Relaxed structures: Im-3 IrAs3(110) on F-43m TiNiSn(110)

1 cell of IrAs3(110) on 2 of TiNiSn(110), with [1-11] along [1-1-2]; the film is strained by −1.9% and −1.9% in the plane and +1.5% along its normal. The learned potential PET-MAD placed the film on the substrate, for up to three pairs of terminations. DFT then relaxed up to 6 Å on each side of the interface, with the rest of the substrate held and the rest of the film rigid, and the same atoms of each slab alone.

The interface (48 As, 16 Ir, 22 Ni, 22 Sn and 22 Ti atoms), relaxed in r2SCAN+rVV10:
130
Lattice="4.1671 5.8931 0 -4.1671 5.8931 0 0 0 60.48" pbc="T T F"
Sn 0.001 2.871 7.177
Sn 0.001 8.764 7.177
Ni -2.083 4.353 7.453
Ni 2.085 4.353 7.453
Ti 0.001 5.792 7.465
Ti 0.001 11.685 7.465
Ni 0 1.463 9.4
Ti -2.081 2.945 9.369
Sn -2.083 5.905 9.44
Sn 2.084 5.905 9.44
Ni 0 7.356 9.4
Ti -2.081 8.838 9.369
Ti 0.001 0.003 11.498
Sn 0 2.948 11.476
Ni -2.083 4.418 11.495
Ni 2.084 4.418 11.495
Ti 0.001 5.896 11.498
Sn 0 8.842 11.476
Ni 0 1.473 13.561
Ti -2.083 2.947 13.561
Ti 2.084 2.947 13.561
Sn -2.083 5.893 13.561
Sn 2.083 5.893 13.561
Ni 0 7.366 13.561
Ti 0 0 15.645
Sn 0 2.947 15.645
Ni -2.083 4.42 15.645
Ni 2.083 4.42 15.645
Ti 0 5.893 15.645
Sn 0 8.84 15.645
Ni 0 1.473 17.728
Ti -2.084 2.947 17.728
Ti 2.084 2.947 17.728
Sn -2.083 5.893 17.728
Sn 2.083 5.893 17.728
Ni 0 7.366 17.728
Ti 0 0 19.812
Sn 0 2.947 19.812
Ni -2.083 4.42 19.812
Ni 2.083 4.42 19.812
Ti 0 5.893 19.812
Sn 0 8.84 19.812
Ni 0 1.473 21.895
Ti -2.084 2.947 21.895
Ti 2.084 2.947 21.895
Sn -2.083 5.893 21.895
Sn 2.083 5.893 21.895
Ni 0 7.366 21.895
Ti 0.006 0.011 23.978
Sn -0.003 2.963 23.952
Ni -2.083 4.425 23.975
Ni 2.081 4.42 23.964
Ti -0.007 5.906 23.98
Sn 0.001 8.847 23.988
Ni 0.005 1.498 26.041
Ti -2.039 2.914 26.049
Ti 2.028 2.934 26.042
Sn 2.071 5.896 26.034
Sn -2.076 5.882 26.073
Ni -0.008 7.37 26.084
Sn -0.047 9.073 27.941
Ni -2.045 4.454 28.117
Ni 2.009 4.487 28.084
Ti -0.024 0.144 28.213
Sn 0.046 3.001 28.196
Ti 0.06 6.022 28.322
Ir 1.962 7.989 29.37
As -2.345 5.792 29.942
As 2.38 5.678 30.008
As -0.221 7.847 30.537
As -1.228 2.828 31.443
As 1.24 2.817 31.4
Ir 2.003 4.948 32.343
Ir -2.082 4.954 32.305
As -0.043 9.723 32.339
As -0.039 6.208 32.36
As -2.993 7.008 33.249
As 2.907 6.98 33.271
As -0.051 8.009 34.126
As -1.333 4.11 34.47
As 1.218 4.105 34.475
Ir -2.134 7.9 35.367
Ir 2.031 7.9 35.366
As -1.335 5.789 36.259
As 1.22 5.794 36.264
As -0.053 1.972 36.605
As -1.27 8.775 37.484
As 1.161 8.791 37.475
As -0.047 0.275 38.366
Ir -2.134 4.953 38.413
Ir 2.035 4.953 38.412
As -0.051 3.74 38.458
As 1.172 7.02 39.344
As -1.262 7.007 39.351
As -0.049 2.045 40.22
As 2.846 4.111 40.561
As 1.231 10.009 40.567
Ir -2.136 7.9 41.46
Ir 2.033 7.9 41.46
As -2.947 5.794 42.358
As 2.832 5.789 42.353
As -0.053 7.865 42.699
As -1.27 2.882 43.578
As 1.161 2.897 43.569
Ir -2.132 4.953 44.505
Ir 2.033 4.953 44.507
As -0.047 6.168 44.459
As -0.051 9.633 44.552
As -2.995 7.02 45.438
As 2.905 7.007 45.444
As -0.049 7.938 46.314
As -1.321 4.111 46.655
As 1.231 4.116 46.66
Ir -2.134 7.9 47.554
Ir 2.031 7.9 47.553
As -1.323 5.784 48.452
As 1.219 5.795 48.465
As -0.05 1.957 48.818
As -1.29 8.835 49.64
As 1.141 8.827 49.581
As -0.018 0.246 50.565
Ir -2.13 4.897 50.605
Ir 2.038 4.977 50.635
As -0.038 3.677 50.72
As -1.218 6.994 51.402
As 1.203 7.221 51.457
As -0.047 1.908 52.487
As 1.203 9.626 52.718
As 2.946 4.172 52.806
Ir -2.037 7.936 53.322

The strained slab of Im-3 IrAs3(110) alone (48 As and 16 Ir atoms), relaxed in r2SCAN+rVV10:
64
Lattice="4.1671 5.8931 0 -4.1671 5.8931 0 0 0 38.4" pbc="T T F"
Ir 2.11 7.895 7.293
As 2.897 5.762 7.799
As -2.922 6.24 7.961
As -0.044 8.054 8.168
As 1.177 2.711 9.204
As -1.249 2.939 9.219
As -0.04 6.265 9.922
Ir 2.029 4.957 10.002
Ir -2.131 5.053 10.039
As -0.024 9.69 10.083
As 2.848 6.991 11.008
As -3.044 7.005 11.08
As -0.053 7.982 11.843
As -1.321 4.143 12.203
As 1.22 4.145 12.194
Ir -2.138 7.923 13.11
Ir 2.028 7.922 13.109
As -1.338 5.812 14.002
As 1.217 5.817 14.007
As -0.057 1.995 14.348
As -1.274 8.798 15.227
As 1.158 8.813 15.218
As -0.05 0.298 16.108
As -0.055 3.763 16.201
Ir -2.138 4.976 16.156
Ir 2.031 4.976 16.154
As -1.266 7.029 17.094
As 1.168 7.043 17.087
As -0.052 2.068 17.963
As 2.843 4.133 18.304
As 1.228 10.032 18.31
Ir -2.139 7.922 19.203
Ir 2.03 7.923 19.203
As -2.95 5.817 20.101
As 2.829 5.812 20.095
As -0.057 7.888 20.441
As -1.274 2.905 21.32
As 1.158 2.92 21.312
Ir -2.136 4.976 22.248
Ir 2.03 4.976 22.25
As -0.05 6.191 22.202
As -0.055 9.656 22.295
As -2.999 7.043 23.181
As 2.901 7.029 23.187
As -0.052 7.961 24.056
As -1.324 4.133 24.398
As 1.228 4.139 24.403
Ir -2.138 7.923 25.297
Ir 2.028 7.922 25.296
As -1.327 5.807 26.195
As 1.216 5.818 26.207
As -0.054 1.98 26.56
As 1.137 8.849 27.323
As -1.294 8.858 27.383
As -0.022 0.269 28.308
Ir -2.134 4.92 28.348
Ir 2.034 5 28.378
As -0.041 3.7 28.462
As -1.221 7.017 29.145
As 1.2 7.244 29.2
As -0.051 1.931 30.23
As 2.942 4.194 30.549
As 1.199 9.648 30.461
Ir -2.041 7.959 31.065

The interface (48 As, 16 Ir, 22 Ni, 22 Sn and 22 Ti atoms), relaxed in r2SCAN+rVV10:
130
Lattice="4.1671 5.8931 0 -4.1671 5.8931 0 0 0 60.48" pbc="T T F"
Sn 0.001 2.871 7.178
Sn 0.001 8.764 7.178
Ni -2.083 4.353 7.453
Ni 2.085 4.353 7.453
Ti 0.001 5.792 7.465
Ti 0.001 11.685 7.465
Ni 0 1.463 9.401
Ti -2.081 2.945 9.37
Sn -2.083 5.905 9.44
Sn 2.084 5.905 9.44
Ni 0 7.356 9.401
Ti -2.081 8.838 9.37
Ti 0.001 0.003 11.499
Sn 0 2.948 11.477
Ni -2.083 4.418 11.496
Ni 2.084 4.418 11.496
Ti 0.001 5.896 11.499
Sn 0 8.842 11.477
Ni 0 1.473 13.562
Ti -2.083 2.947 13.562
Ti 2.084 2.947 13.562
Sn -2.083 5.893 13.562
Sn 2.083 5.893 13.562
Ni 0 7.366 13.562
Ti 0 0 15.645
Sn 0 2.947 15.645
Ni -2.083 4.42 15.645
Ni 2.083 4.42 15.645
Ti 0 5.893 15.645
Sn 0 8.84 15.645
Ni 0 1.473 17.729
Ti -2.084 2.947 17.729
Ti 2.084 2.947 17.729
Sn -2.083 5.893 17.729
Sn 2.083 5.893 17.729
Ni 0 7.366 17.729
Ti 0 0 19.812
Sn 0 2.947 19.812
Ni -2.083 4.42 19.812
Ni 2.083 4.42 19.812
Ti 0 5.893 19.812
Sn 0 8.84 19.812
Ni 0 1.473 21.896
Ti -2.084 2.947 21.896
Ti 2.084 2.947 21.896
Sn -2.083 5.893 21.896
Sn 2.083 5.893 21.896
Ni 0 7.366 21.896
Sn -0.001 2.967 23.966
Ni -2.076 4.437 23.99
Ni 2.084 4.423 23.959
Ti -4.152 5.912 23.977
Ti -0.012 5.913 23.983
Sn 0.008 8.866 23.958
Ni 0.008 1.502 26.046
Sn 2.114 5.915 26.008
Ni -0.001 7.394 26.025
Ti -2.079 8.835 26.032
Ti -2.066 2.94 26.057
Sn -2.116 5.895 26.109
Sn 0.008 8.977 28.035
Sn 0.075 3.042 28.069
Ni 2.094 4.473 28.05
Ti 0.064 6.019 28.108
Ni -2.042 4.518 28.205
Ti 3.983 5.952 28.441
Ir 2.199 7.825 29.267
As 1.726 5.581 30.054
As -1.291 5.682 30.124
As 0.059 7.982 30.675
As 0.045 10.503 30.949
As 1.388 2.705 31.331
As -1.116 2.726 31.369
Ir -2.02 4.84 32.269
Ir 2.152 4.816 32.32
As -2.843 6.96 33.15
As 2.961 6.926 33.156
As 0.066 4.871 33.507
As -1.149 9.841 34.392
As 1.285 9.841 34.37
As 0.07 6.564 35.258
Ir -2.015 7.779 35.304
Ir 2.15 7.779 35.306
As 0.066 3.099 35.351
As -2.878 5.712 36.236
As 3.022 5.725 36.243
As 0.069 4.794 37.112
As -1.204 8.621 37.453
As 1.348 8.616 37.459
Ir -2.017 4.832 38.352
Ir 2.148 4.832 38.352
As -1.218 6.943 39.245
As 1.337 6.938 39.25
As 0.064 10.76 39.591
As 1.278 3.941 40.461
As -1.153 3.957 40.47
As 0.07 0.671 41.351
Ir -2.017 7.779 41.399
Ir 2.152 7.779 41.398
As 0.066 8.992 41.444
As -1.145 5.725 42.337
As 1.289 5.712 42.33
As 0.068 10.687 43.206
As -1.204 2.728 43.547
As 1.348 2.723 43.553
Ir -2.019 4.832 44.445
Ir 2.15 4.832 44.446
As -2.83 6.938 45.344
As 2.949 6.943 45.338
As 0.064 4.867 45.684
As -1.153 9.85 46.563
As 1.278 9.834 46.555
As 0.07 6.564 47.445
As 0.066 3.099 47.538
Ir -2.015 7.779 47.491
Ir 2.15 7.779 47.493
As -2.867 5.709 48.415
As 3.036 5.73 48.406
As 0.081 4.797 49.286
As -1.21 8.631 49.637
As 1.309 8.59 49.643
Ir -2.004 4.789 50.517
Ir 2.166 4.881 50.507
As -1.132 6.871 51.397
As 1.376 7.019 51.51
As 0.086 11.108 51.681
As 1.185 3.881 52.481
As -1.145 3.531 52.551
As 0.015 1.053 53.321
Ir -2.007 7.858 53.327

The strained slab of Im-3 IrAs3(110) alone (48 As and 16 Ir atoms), relaxed in r2SCAN+rVV10:
64
Lattice="4.1671 5.8931 0 -4.1671 5.8931 0 0 0 38.4" pbc="T T F"
Ir 2.238 7.704 7.247
As 0.064 8.461 7.367
As 1.401 5.652 7.919
As -0.993 6.052 8.023
As 1.404 2.708 9.057
As -1.092 2.823 9.146
As 0.131 10.151 9.108
Ir 2.217 4.807 10.095
Ir -1.979 4.922 10.064
As -2.812 7.027 10.931
As 2.979 6.978 10.926
As 0.119 4.93 11.302
As -1.106 9.898 12.23
As 1.329 9.902 12.199
As 0.11 6.617 13.059
Ir -1.975 7.832 13.105
Ir 2.19 7.833 13.107
As 0.106 3.152 13.152
As -2.838 5.765 14.038
As 3.062 5.779 14.044
As 0.108 4.847 14.914
As -1.164 8.675 15.255
As 1.388 8.669 15.261
Ir -1.977 4.885 16.154
Ir 2.188 4.886 16.153
As -1.178 6.996 17.046
As 1.377 6.991 17.052
As 0.104 10.813 17.392
As -1.114 4.01 18.271
As 1.318 3.995 18.263
As 0.11 0.724 19.153
Ir -1.977 7.833 19.201
Ir 2.192 7.832 19.199
As 0.106 9.045 19.246
As -1.105 5.779 20.138
As 1.329 5.765 20.132
As 0.108 10.74 21.007
As -1.164 2.782 21.348
As 1.388 2.776 21.354
Ir -1.979 4.886 22.247
Ir 2.19 4.885 22.248
As -2.79 6.991 23.145
As 2.989 6.996 23.14
As 0.104 4.92 23.486
As -1.113 9.903 24.365
As 1.318 9.888 24.356
As 0.11 6.617 25.247
As 0.106 3.152 25.339
Ir -1.975 7.832 25.293
Ir 2.19 7.833 25.294
As -2.827 5.763 26.216
As 3.076 5.784 26.208
As 0.121 4.851 27.087
As 1.349 8.643 27.445
As -1.17 8.684 27.438
Ir -1.964 4.842 28.318
Ir 2.206 4.934 28.308
As -1.092 6.925 29.198
As 1.416 7.072 29.311
As 0.126 11.162 29.482
As 1.225 3.935 30.283
As -1.105 3.585 30.352
As 0.055 1.106 31.123
Ir -1.968 7.912 31.128
